Relaxed structures from a DFT study of the gas-phase ligand exchange IrF6 + SiH2Cl2 → IrClF5 + SiH2ClF

They can include metastable forms and fragments. Learned potentials proposed many of the starting structures.

The products' complex (2 Cl, 6 F, 2 H, 1 Ir and 1 Si atoms, quartet), relaxed in ωB97X-D3(BJ):
12
pbc="F F F"
Ir -1.091 0.074 1.168
F -2.832 -0.056 1.78
F -0.905 -1.745 1.068
F -0.502 0.07 2.938
F 1.916 -1.541 -0.795
F 0.809 0.227 0.532
F -1.144 1.907 1.159
Cl -1.772 0.087 -1.051
Si 1.544 -0.055 -1.194
H 2.514 0.99 -0.862
H -0.118 0.138 -1.471
Cl 1.581 -0.096 -3.271

The reactants' complex (2 Cl, 6 F, 2 H, 1 Ir and 1 Si atoms, quartet), relaxed in ωB97X-D3(BJ):
12
pbc="F F F"
Ir -0.241 1.693 0.105
F 1.4 1.749 0.929
F 0.385 2.826 -1.258
F 0.498 -0.001 -0.892
F -0.893 3.153 1.004
F -0.844 0.493 1.448
F -1.796 1.404 -0.827
Cl 0.031 -4.053 0.465
Si 0.534 -1.593 -0.282
H 1.34 -2.205 -1.338
H 1.049 -1.396 1.068
Cl -1.465 -2.07 -0.422
